Relaxed point defects in Bi2MoO6 (Pca21)

Each is one defect in a periodic cell, named by the atoms that it adds and removes. Nearby atoms may have rearranged, and its site needn't be the most stable one. Unless it was free, the lattice is the bulk crystal's, which may come from another functional.

One O vacancy (Bi32Mo16O95, charge +2), loosely relaxed in r2SCAN:
143
Lattice="0 0 -11.1015 11.0802 0 -5.5507 0 -16.318 0" pbc="T T T"
O 9.812 -12.642 -15.881
O 9.769 -16.269 -15.404
O 9.637 -8.183 -15.445
O 9.981 -4.451 -15.424
O 7.878 -5.808 -14.596
O 10.63 -10.526 -14.525
O 8.774 -2.386 -14.389
Mo 11.043 -12.248 -13.987
Mo 8.31 -4.118 -14.017
Bi 8.421 -9.429 -13.864
Bi 11.019 -1.217 -13.914
Bi 8.189 -15.035 -13.831
O 4.033 -12.622 -13.117
O 9.57 -12.649 -13.096
O 6.744 -3.79 -13.076
O 4.077 -16.255 -12.676
O 6.657 -11.866 -12.736
O 4.189 -8.156 -12.697
O 6.961 -8.171 -12.679
O 9.739 -8.123 -12.672
O 3.886 -4.474 -12.717
O 9.329 -4.537 -12.673
O 9.665 -16.29 -12.638
O 6.882 -0.015 -12.619
O 3.199 -10.514 -11.792
O 8.747 -10.514 -11.764
O 10.656 -2.438 -11.814
O 5.054 -2.288 -11.827
O 7.813 -13.971 -11.659
O 2.291 -13.95 -11.681
O 5.803 -5.776 -11.544
Mo 5.681 -3.968 -11.409
Mo 2.809 -12.241 -11.224
Mo 8.339 -12.241 -11.223
Bi 2.661 -6.986 -11.224
Bi 2.878 -1.153 -11.248
Bi 0.136 -15.008 -11.051
Bi 5.405 -9.455 -11.086
Bi 10.957 -9.401 -11.133
Bi 8.158 -6.926 -11.096
Bi 8.447 -1.215 -11.13
Bi 5.687 -15.06 -11.046
O 4.291 -12.624 -10.342
O 9.802 -12.63 -10.322
O 1.534 -3.693 -10.3
O 6.999 -3.595 -10.34
O 7.181 -11.853 -9.955
O 9.962 -4.739 -9.964
O 9.758 -16.303 -9.87
O 1.675 -11.853 -9.937
O 1.304 -8.179 -9.935
O 4.061 -8.176 -9.927
O 6.859 -8.219 -9.891
O 9.622 -8.131 -9.913
O 4.312 -3.981 -9.934
O 1.458 -0.006 -9.879
O 4.193 -0.041 -9.864
O 6.98 -0.067 -9.835
O 5.08 -10.51 -8.98
O 10.661 -10.508 -9.005
O 7.787 -5.784 -8.972
O 8.95 -2.469 -8.999
O 0.484 -13.963 -8.912
O 6.016 -13.974 -8.901
O 2.24 -5.777 -8.873
Mo 3.073 -4.226 -8.621
Mo 5.504 -12.245 -8.455
Bi 0.086 -6.951 -8.455
Mo 11.036 -12.238 -8.448
Mo 8.323 -4.095 -8.428
Bi 2.662 -15.046 -8.301
Bi 8.204 -15.044 -8.287
Bi 8.462 -9.453 -8.347
Bi 2.896 -9.412 -8.331
Bi 5.716 -6.923 -8.325
Bi 5.48 -1.214 -8.277
Bi 10.961 -1.245 -8.306
O 2.325 -2.753 -8.012
O 4.033 -12.626 -7.558
O 9.547 -12.602 -7.566
O 6.886 -3.569 -7.542
O 4.102 -4.664 -7.265
O 1.103 -11.87 -7.156
O 6.652 -11.86 -7.181
O 4.093 -16.308 -7.095
O 9.64 -16.297 -7.085
O 7.008 -8.212 -7.131
O 9.785 -8.184 -7.139
O 1.423 -8.132 -7.147
O 4.214 -8.142 -7.108
O 9.433 -4.517 -7.139
O 1.328 0 -7.094
O 6.874 -0.047 -7.099
O 0.728 -5.376 -6.54
O 7.84 -13.977 -6.15
O 3.2 -10.511 -6.197
O 8.748 -10.514 -6.192
O 6.131 -5.799 -6.225
O 2.308 -13.968 -6.133
O 5.007 -2.406 -6.141
O 10.599 -2.376 -6.092
Mo 8.346 -12.25 -5.681
Mo 2.814 -12.249 -5.671
Mo 5.607 -4.09 -5.676
Bi 10.934 -9.471 -5.566
Bi 5.42 -9.444 -5.572
Bi 2.684 -6.914 -5.598
Bi 8.193 -6.917 -5.592
Mo 0.018 -4.05 -5.588
Bi 2.904 -1.257 -5.56
Bi 0.135 -15.045 -5.531
Bi 5.678 -15.018 -5.494
Bi 8.475 -1.251 -5.503
O 4.298 -12.635 -4.789
O 7.037 -3.639 -4.744
O 1.409 -3.532 -4.635
O 1.677 -11.894 -4.378
O 7.185 -11.883 -4.411
O 6.842 -8.173 -4.361
O 1.304 -8.13 -4.394
O 4.445 -4.528 -4.436
O 4.213 -16.26 -4.317
O 7.006 -16.314 -4.315
O 4.117 -8.126 -4.344
O 1.431 -0.011 -4.3
O 2.288 -5.751 -3.464
O 6.011 -13.974 -3.351
O 5.093 -10.506 -3.438
O 0.452 -13.968 -3.329
O 3.313 -2.371 -3.349
Mo 5.505 -12.244 -2.907
Mo 2.729 -4.055 -2.872
Bi 2.629 -15.006 -2.812
Bi 2.9 -9.47 -2.807
Bi 5.64 -6.959 -2.839
Bi 0.119 -6.906 -2.787
Bi 5.416 -1.22 -2.815
O 1.298 -3.643 -1.922
O 1.088 -11.859 -1.608
O 1.476 -8.195 -1.598
O 1.377 -0.007 -1.523
O 0.45 -5.799 -0.634
Mo 0.068 -4.077 -0.074

One O vacancy (Bi32Mo16O95), loosely relaxed in r2SCAN:
143
Lattice="0 0 -11.1015 11.0802 0 -5.5507 0 -16.318 0" pbc="T T T"
O 9.801 -12.614 -15.891
O 9.678 -8.102 -15.454
O 9.877 -4.462 -15.51
O 9.756 -16.282 -15.403
O 10.616 -10.501 -14.55
O 7.872 -5.818 -14.483
O 8.739 -2.31 -14.474
Mo 11.025 -12.215 -14.004
Mo 8.304 -4.063 -14.024
Bi 8.444 -9.392 -13.891
Bi 5.695 -6.853 -13.858
Bi 10.959 -1.179 -13.912
Bi 8.14 -15.046 -13.827
O 9.558 -12.62 -13.107
O 6.905 -3.715 -12.957
O 9.556 -4.364 -12.804
O 6.618 -11.837 -12.726
O 7.002 -8.158 -12.68
O 4.243 -8.147 -12.704
O 9.771 -8.102 -12.712
O 3.966 -4.435 -12.749
O 4.061 -16.298 -12.605
O 9.607 -16.307 -12.639
O 6.852 -0.02 -12.614
O 3.203 -10.482 -11.776
O 8.733 -10.497 -11.785
O 2.262 -13.926 -11.674
O 7.801 -13.94 -11.672
O 5.931 -5.806 -11.686
O 5.074 -2.296 -11.703
O 10.658 -2.298 -11.579
Mo 5.573 -4.038 -11.269
Mo 2.799 -12.212 -11.229
Mo 8.325 -12.222 -11.227
Bi 2.644 -6.889 -11.161
Bi 0.11 -15.018 -11.064
Bi 5.429 -9.394 -11.099
Bi 10.954 -9.381 -11.142
Bi 8.232 -6.878 -11.146
Bi 8.441 -1.292 -11.118
Bi 2.861 -1.217 -11.084
Bi 5.667 -15.099 -11.027
O 10.656 -5.466 -10.731
O 4.278 -12.607 -10.349
O 9.792 -12.613 -10.33
O 6.981 -3.637 -10.209
O 1.429 -3.778 -10.148
O 7.175 -11.827 -9.952
O 1.29 -8.189 -9.956
O 1.669 -11.82 -9.943
O 4.083 -8.134 -9.92
O 6.867 -8.137 -9.907
O 9.608 -8.146 -9.93
O 4.349 -4.301 -9.934
O 1.401 -16.315 -9.847
O 4.161 -16.306 -9.826
O 6.976 -0.09 -9.836
O 9.73 -0.035 -9.842
O 9.137 -2.698 -9.163
O 2.427 -5.938 -9.054
O 5.066 -10.492 -8.968
O 10.632 -10.493 -9.015
O 7.941 -5.766 -8.997
O 6.005 -13.952 -8.904
O 0.465 -13.929 -8.935
O 2.978 -2.351 -8.651
Mo 2.895 -4.176 -8.605
Mo 5.481 -12.236 -8.455
Mo 11.027 -12.21 -8.452
Bi 0.131 -6.952 -8.531
Bi 8.409 -9.385 -8.367
Mo 8.229 -4.067 -8.41
Bi 8.156 -15.115 -8.295
Bi 2.614 -15.024 -8.26
Bi 2.907 -9.374 -8.331
Bi 5.649 -6.857 -8.33
Bi 10.991 -1.267 -8.276
Bi 5.327 -1.282 -8.217
O 4.001 -12.631 -7.572
O 9.554 -12.587 -7.558
O 6.87 -3.448 -7.465
O 1.332 -4.282 -7.307
O 6.613 -11.857 -7.166
O 1.092 -11.831 -7.176
O 4.084 -4.517 -7.196
O 9.425 -4.48 -7.167
O 1.27 -16.29 -7.084
O 1.424 -8.083 -7.137
O 4.201 -8.073 -7.113
O 6.977 -8.146 -7.145
O 9.733 -8.139 -7.144
O 6.819 -0.054 -7.082
O 9.61 -0.025 -7.096
O 4.059 -16.252 -7.031
O 3.209 -10.491 -6.229
O 8.7 -10.496 -6.2
O 6.1 -5.79 -6.24
O 7.828 -13.96 -6.146
O 2.249 -13.935 -6.122
O 4.993 -2.309 -6.06
O 10.634 -2.35 -6.081
Mo 0.245 -3.981 -5.897
Mo 2.793 -12.218 -5.684
Mo 8.325 -12.238 -5.682
Mo 5.469 -4.092 -5.713
Bi 5.436 -9.388 -5.568
Bi 10.915 -9.421 -5.645
Bi 8.155 -6.835 -5.572
Bi 0.103 -15.066 -5.49
Bi 5.668 -15.062 -5.506
Bi 2.695 -6.898 -5.525
Bi 2.91 -1.261 -5.459
Bi 8.422 -1.3 -5.477
O 4.266 -12.622 -4.798
O 6.912 -3.706 -4.695
O 1.505 -3.624 -4.664
O 7.175 -11.881 -4.397
O 1.661 -11.829 -4.398
O 1.297 -8.144 -4.381
O 4.089 -8.097 -4.386
O 6.86 -8.147 -4.363
O 4.326 -4.533 -4.421
O 1.421 -16.315 -4.256
O 4.207 -16.265 -4.265
O 6.996 -0.011 -4.305
O 5.1 -10.489 -3.469
O 2.293 -5.825 -3.363
O 5.985 -13.956 -3.325
O 0.467 -13.931 -3.34
O 3.266 -2.324 -3.323
Mo 5.486 -12.224 -2.91
Mo 2.75 -4.076 -2.894
Bi 2.907 -9.427 -2.769
Bi 0.138 -6.87 -2.819
Bi 2.64 -15.03 -2.734
Bi 5.384 -1.287 -2.718
O 3.993 -12.583 -2.032
O 1.357 -3.695 -1.844
O 1.09 -11.812 -1.619
O 1.433 -8.211 -1.597
O 1.346 -0.009 -1.488
O 0.433 -5.838 -0.613
Mo 0.029 -4.088 -0.101

One O vacancy (Bi32Mo16O95, charge +1, atomic moments summing to 0.9 μB), loosely relaxed in r2SCAN:
143
Lattice="0 0 -11.1015 11.0802 0 -5.5507 0 -16.318 0" pbc="T T T"
O 9.811 -12.605 -15.891
O 9.679 -8.113 -15.456
O 9.887 -4.497 -15.52
O 9.759 -16.27 -15.394
O 10.623 -10.495 -14.543
O 7.829 -5.784 -14.512
O 8.775 -2.331 -14.471
Mo 11.025 -12.211 -13.995
Mo 8.278 -4.057 -14.001
Bi 8.448 -9.408 -13.884
Bi 5.692 -6.881 -13.881
Bi 10.962 -1.159 -13.92
Bi 8.14 -15.029 -13.817
O 9.552 -12.61 -13.105
O 6.861 -3.67 -12.991
O 9.505 -4.411 -12.8
O 6.613 -11.834 -12.711
O 4.246 -8.164 -12.706
O 7.003 -8.163 -12.681
O 9.776 -8.113 -12.71
O 3.914 -4.478 -12.725
O 4.06 -16.29 -12.601
O 9.609 -16.298 -12.632
O 6.859 -0.011 -12.594
O 3.2 -10.481 -11.77
O 8.729 -10.492 -11.773
O 2.266 -13.927 -11.665
O 7.802 -13.936 -11.661
O 5.958 -5.767 -11.685
O 5.032 -2.32 -11.714
O 10.627 -2.326 -11.581
Mo 2.801 -12.211 -11.221
Mo 8.328 -12.219 -11.216
Bi 2.647 -6.911 -11.177
Bi 8.233 -6.89 -11.161
Mo 5.57 -4.025 -11.23
Bi 0.108 -14.997 -11.055
Bi 5.427 -9.41 -11.106
Bi 10.957 -9.389 -11.137
Bi 2.851 -1.194 -11.09
Bi 8.423 -1.25 -11.123
Bi 5.659 -15.074 -11.016
O 10.605 -5.373 -10.653
O 4.284 -12.604 -10.346
O 9.802 -12.608 -10.329
O 1.423 -3.725 -10.197
O 6.957 -3.586 -10.224
O 1.294 -8.205 -9.963
O 1.675 -11.822 -9.931
O 7.186 -11.832 -9.933
O 4.094 -8.14 -9.913
O 6.87 -8.143 -9.914
O 9.616 -8.143 -9.925
O 4.351 -4.319 -9.919
O 1.397 -16.302 -9.837
O 4.156 -16.297 -9.821
O 6.964 -0.076 -9.824
O 9.719 -0.02 -9.836
O 9.162 -2.743 -9.16
O 2.387 -5.922 -9.098
O 5.075 -10.492 -8.963
O 10.635 -10.489 -9.005
O 7.911 -5.742 -9.034
O 6 -13.953 -8.895
O 0.463 -13.927 -8.922
Mo 2.882 -4.196 -8.566
O 2.972 -2.383 -8.615
Bi 0.133 -6.965 -8.537
Mo 5.48 -12.234 -8.444
Mo 11.026 -12.209 -8.444
Bi 8.417 -9.395 -8.367
Bi 5.65 -6.887 -8.365
Mo 8.256 -4.083 -8.388
Bi 8.156 -15.095 -8.28
Bi 2.911 -9.395 -8.334
Bi 10.986 -1.246 -8.271
Bi 2.613 -15.005 -8.25
Bi 5.34 -1.255 -8.228
O 3.995 -12.625 -7.568
O 9.548 -12.586 -7.558
O 6.888 -3.422 -7.482
O 1.24 -4.337 -7.346
O 1.088 -11.83 -7.163
O 6.977 -8.15 -7.151
O 4.012 -4.601 -7.189
O 1.277 -16.284 -7.072
O 6.606 -11.863 -7.149
O 1.434 -8.095 -7.148
O 4.205 -8.084 -7.113
O 9.731 -8.14 -7.137
O 9.414 -4.55 -7.139
O 6.821 -0.047 -7.07
O 9.609 -0.009 -7.082
O 4.067 -16.242 -7.028
O 6.129 -5.744 -6.268
O 3.207 -10.488 -6.218
O 8.696 -10.494 -6.198
O 7.832 -13.959 -6.132
O 2.25 -13.934 -6.111
O 4.953 -2.361 -6.096
O 10.589 -2.378 -6.111
Mo 0.259 -3.964 -5.876
Mo 2.796 -12.216 -5.673
Mo 8.328 -12.234 -5.673
Mo 5.511 -4.087 -5.685
Bi 5.441 -9.405 -5.57
Bi 10.919 -9.439 -5.644
Bi 2.712 -6.917 -5.554
Bi 8.172 -6.866 -5.589
Bi 0.105 -15.051 -5.479
Bi 5.673 -15.042 -5.493
Bi 8.421 -1.276 -5.476
Bi 2.91 -1.226 -5.477
O 4.272 -12.62 -4.793
O 1.566 -3.598 -4.74
O 6.934 -3.64 -4.712
O 7.185 -11.879 -4.382
O 1.667 -11.831 -4.383
O 6.858 -8.153 -4.366
O 1.304 -8.143 -4.392
O 4.097 -8.105 -4.386
O 4.383 -4.572 -4.413
O 4.211 -16.259 -4.261
O 6.995 0.001 -4.288
O 1.42 -16.307 -4.249
O 5.103 -10.488 -3.464
O 2.277 -5.794 -3.402
O 5.989 -13.953 -3.313
O 0.466 -13.932 -3.33
O 3.303 -2.359 -3.331
Mo 5.487 -12.22 -2.899
Mo 2.747 -4.078 -2.878
Bi 2.906 -9.442 -2.771
Bi 0.137 -6.887 -2.831
Bi 2.637 -15.016 -2.727
Bi 5.388 -1.264 -2.72
O 3.991 -12.58 -2.028
O 1.315 -3.664 -1.924
O 1.084 -11.816 -1.607
O 1.431 -8.221 -1.606
O 1.345 -0.002 -1.477
O 0.472 -5.818 -0.629
Mo 0.017 -4.095 -0.094

One O vacancy (Bi32Mo16O95, charge +2), loosely relaxed in HSE06:
143
Lattice="0 0 -11.1015 11.0802 0 -5.5507 0 -16.318 0" pbc="T T T"
O 9.747 -12.654 -15.854
O 9.963 -4.474 -15.488
O 9.793 -16.29 -15.392
O 9.625 -8.186 -15.428
O 7.849 -5.774 -14.612
O 10.602 -10.551 -14.534
O 8.79 -2.414 -14.416
Mo 11.046 -12.245 -13.993
Mo 8.297 -4.115 -14.013
Bi 5.647 -6.964 -13.915
Bi 11 -1.209 -13.875
Bi 8.174 -15.045 -13.796
Bi 8.433 -9.418 -13.829
O 9.628 -12.666 -13.07
O 4.089 -12.64 -13.093
O 6.794 -3.767 -13.044
O 6.676 -11.847 -12.795
O 3.914 -4.491 -12.785
O 4.058 -16.273 -12.669
O 4.206 -8.167 -12.688
O 6.98 -8.156 -12.675
O 9.759 -8.139 -12.658
O 9.35 -4.562 -12.736
O 9.643 -16.303 -12.63
O 6.867 -0.003 -12.605
O 5.038 -2.314 -11.854
O 3.219 -10.538 -11.807
O 8.767 -10.541 -11.778
O 10.627 -2.463 -11.823
O 2.266 -13.922 -11.706
O 7.791 -13.941 -11.687
O 5.828 -5.739 -11.562
Mo 5.664 -3.966 -11.399
Mo 2.798 -12.238 -11.23
Mo 8.331 -12.239 -11.229
Bi 2.649 -6.994 -11.204
Bi 2.885 -1.13 -11.222
Bi 5.394 -9.445 -11.05
Bi 10.948 -9.394 -11.104
Bi 8.155 -6.936 -11.068
Bi 8.461 -1.202 -11.098
Bi 5.7 -15.066 -11.013
Bi 0.154 -15.017 -11.011
O 4.228 -12.636 -10.316
O 9.739 -12.646 -10.295
O 1.477 -3.685 -10.296
O 6.93 -3.57 -10.314
O 1.644 -11.829 -9.999
O 7.155 -11.83 -10.015
O 9.957 -4.759 -10.016
O 4.263 -4.004 -9.988
O 1.474 -16.31 -9.865
O 1.286 -8.162 -9.93
O 4.041 -8.187 -9.922
O 6.845 -8.207 -9.884
O 9.605 -8.147 -9.905
O 4.214 -0.042 -9.859
O 9.778 -0.002 -9.859
O 6.999 -0.047 -9.825
O 5.061 -10.532 -8.991
O 10.634 -10.536 -9.018
O 7.768 -5.756 -8.997
O 8.973 -2.505 -9.028
O 0.501 -13.934 -8.942
O 6.041 -13.942 -8.93
O 2.224 -5.764 -8.886
Mo 3.074 -4.24 -8.631
Mo 5.509 -12.243 -8.463
Mo 11.04 -12.236 -8.455
Bi 0.104 -6.957 -8.424
Mo 8.335 -4.102 -8.436
Bi 2.647 -15.053 -8.263
Bi 2.909 -9.402 -8.301
Bi 8.477 -9.445 -8.313
Bi 5.736 -6.925 -8.289
Bi 10.941 -1.247 -8.269
Bi 8.191 -15.053 -8.249
Bi 5.465 -1.196 -8.248
O 2.341 -2.797 -8.015
O 4.091 -12.641 -7.535
O 9.604 -12.619 -7.538
O 6.956 -3.555 -7.521
O 4.141 -4.698 -7.336
O 1.126 -11.85 -7.217
O 6.674 -11.841 -7.239
O 9.462 -4.556 -7.205
O 1.306 -16.301 -7.084
O 4.231 -8.153 -7.095
O 7.03 -8.2 -7.12
O 9.804 -8.194 -7.131
O 1.444 -8.12 -7.141
O 4.072 -0.001 -7.09
O 6.852 -0.029 -7.09
O 9.615 0 -7.075
O 0.75 -5.341 -6.537
O 2.286 -13.94 -6.158
O 7.82 -13.95 -6.173
O 3.223 -10.536 -6.211
O 8.767 -10.536 -6.203
O 6.17 -5.773 -6.242
O 4.988 -2.44 -6.183
O 10.57 -2.408 -6.131
Mo 2.805 -12.246 -5.679
Mo 8.336 -12.247 -5.687
Mo 5.6 -4.093 -5.692
Bi 2.675 -6.918 -5.561
Bi 8.181 -6.913 -5.557
Mo 0.02 -4.046 -5.59
Bi 0.15 -15.06 -5.492
Bi 5.697 -15.024 -5.453
Bi 10.916 -9.459 -5.528
Bi 5.408 -9.434 -5.541
Bi 2.925 -1.257 -5.52
Bi 8.488 -1.25 -5.469
O 4.236 -12.651 -4.762
O 6.965 -3.614 -4.721
O 1.365 -3.513 -4.615
O 7.154 -11.863 -4.472
O 4.425 -4.564 -4.51
O 1.648 -11.873 -4.441
O 6.821 -8.155 -4.355
O 1.286 -8.118 -4.39
O 4.234 -16.277 -4.314
O 7.029 -16.298 -4.304
O 4.104 -8.135 -4.334
O 1.456 0.002 -4.286
O 2.265 -5.723 -3.476
O 0.477 -13.942 -3.354
O 6.034 -13.948 -3.378
O 5.066 -10.531 -3.449
O 3.348 -2.401 -3.39
Mo 5.508 -12.242 -2.914
Mo 2.738 -4.056 -2.886
Bi 2.61 -15.023 -2.774
Bi 2.919 -9.467 -2.77
Bi 0.133 -6.909 -2.757
Bi 5.406 -1.217 -2.779
O 1.364 -3.617 -1.91
O 1.111 -11.839 -1.67
O 1.498 -8.183 -1.594
O 1.365 -0.006 -1.5
O 0.48 -5.78 -0.655
Mo 0.057 -4.085 -0.088

One O vacancy (Bi32Mo16O95, charge +1, atomic moments summing to 0.9 μB), loosely relaxed in HSE06:
143
Lattice="0 0 -11.1015 11.0802 0 -5.5507 0 -16.318 0" pbc="T T T"
O 9.734 -12.654 -15.842
O 9.859 -4.527 -15.632
O 9.795 -16.299 -15.404
O 9.624 -8.17 -15.427
O 7.802 -5.787 -14.581
O 10.59 -10.551 -14.538
O 8.83 -2.423 -14.469
Mo 11.052 -12.242 -13.999
Mo 8.319 -4.115 -14.016
Bi 5.66 -6.946 -13.891
Bi 11.002 -1.223 -13.876
Bi 8.194 -15.076 -13.794
Bi 8.445 -9.4 -13.828
O 4.114 -12.658 -13.075
O 9.653 -12.675 -13.053
O 6.944 -3.737 -12.961
O 6.698 -11.846 -12.814
O 9.498 -4.588 -12.847
O 3.956 -4.456 -12.791
O 4.059 -16.278 -12.676
O 4.202 -8.164 -12.672
O 6.979 -8.15 -12.661
O 9.773 -8.129 -12.664
O 6.858 -0.008 -12.616
O 9.651 -0.009 -12.633
O 3.24 -10.544 -11.812
O 8.777 -10.544 -11.783
O 10.644 -2.463 -11.823
O 5.09 -2.278 -11.833
O 2.258 -13.911 -11.709
O 7.794 -13.942 -11.688
O 5.85 -5.742 -11.542
Mo 5.661 -3.964 -11.359
Mo 2.797 -12.238 -11.233
Mo 8.33 -12.24 -11.234
Bi 2.64 -6.994 -11.194
Bi 2.893 -1.143 -11.23
Bi 5.393 -9.439 -11.051
Bi 10.934 -9.379 -11.104
Bi 5.702 -15.074 -11.033
Bi 0.157 -15.033 -11.029
Bi 8.125 -6.891 -11.039
Bi 8.43 -1.28 -11.038
O 4.214 -12.647 -10.301
O 9.725 -12.649 -10.282
O 1.38 -3.73 -10.263
O 7.047 -3.54 -10.224
O 9.9 -4.743 -10.106
O 1.634 -11.812 -10.014
O 7.142 -11.82 -10.034
O 1.484 -16.316 -9.872
O 1.279 -8.16 -9.927
O 4.032 -8.192 -9.917
O 6.83 -8.191 -9.871
O 9.585 -8.14 -9.907
O 4.252 -3.929 -9.908
O 4.212 -0.042 -9.864
O 9.77 -0.007 -9.859
O 6.983 -0.062 -9.825
O 0.507 -13.926 -8.955
O 5.051 -10.537 -8.99
O 10.614 -10.533 -9.017
O 7.735 -5.776 -8.977
O 8.965 -2.415 -9.002
O 6.049 -13.94 -8.945
O 2.259 -5.805 -8.905
Mo 3.066 -4.253 -8.613
Mo 5.516 -12.247 -8.469
Mo 11.043 -12.23 -8.458
Mo 8.247 -4.055 -8.514
Bi 0.124 -6.936 -8.409
Bi 2.654 -15.065 -8.271
Bi 8.2 -15.064 -8.256
Bi 2.911 -9.408 -8.293
Bi 8.467 -9.425 -8.313
Bi 5.731 -6.906 -8.273
Bi 10.927 -1.272 -8.275
Bi 5.471 -1.205 -8.268
O 2.302 -2.824 -7.984
O 4.115 -12.657 -7.522
O 9.622 -12.622 -7.523
O 6.958 -3.561 -7.455
O 9.485 -4.502 -7.361
O 6.694 -11.838 -7.259
O 4.12 -4.7 -7.289
O 1.146 -11.833 -7.238
O 1.308 -16.306 -7.088
O 9.626 -16.313 -7.08
O 4.226 -8.161 -7.082
O 7.023 -8.184 -7.103
O 9.801 -8.182 -7.131
O 1.45 -8.117 -7.134
O 4.074 -0.012 -7.102
O 6.854 -0.035 -7.105
O 0.814 -5.368 -6.519
O 2.275 -13.932 -6.169
O 7.825 -13.948 -6.183
O 3.245 -10.547 -6.212
O 8.773 -10.534 -6.203
O 6.154 -5.772 -6.204
O 4.98 -2.436 -6.175
O 10.561 -2.397 -6.156
Mo 2.802 -12.252 -5.679
Mo 8.335 -12.247 -5.693
Mo 5.573 -4.088 -5.67
Mo 0.02 -4.065 -5.624
Bi 0.12 -15.088 -5.513
Bi 5.701 -15.034 -5.452
Bi 5.412 -9.427 -5.535
Bi 10.906 -9.447 -5.532
Bi 2.682 -6.916 -5.549
Bi 8.17 -6.884 -5.531
Bi 2.928 -1.255 -5.519
Bi 8.488 -1.264 -5.473
O 4.217 -12.671 -4.744
O 6.908 -3.614 -4.659
O 1.329 -3.549 -4.588
O 1.633 -11.857 -4.456
O 7.137 -11.859 -4.494
O 4.366 -4.553 -4.511
O 1.288 -8.119 -4.392
O 1.455 -16.312 -4.301
O 4.225 -16.27 -4.315
O 7.04 -16.304 -4.312
O 4.109 -8.142 -4.32
O 6.823 -8.147 -4.337
O 0.479 -13.932 -3.36
O 6.042 -13.949 -3.388
O 5.056 -10.541 -3.446
O 2.273 -5.738 -3.433
O 3.329 -2.389 -3.391
Mo 5.515 -12.25 -2.918
Mo 2.753 -4.057 -2.878
Bi 2.602 -15.032 -2.792
Bi 2.919 -9.459 -2.77
Bi 0.131 -6.892 -2.751
Bi 5.415 -1.242 -2.757
O 1.386 -3.617 -1.883
O 1.127 -11.821 -1.686
O 1.488 -8.18 -1.594
O 1.379 -0.013 -1.5
O 0.476 -5.798 -0.703
Mo 0.019 -4.098 -0.148
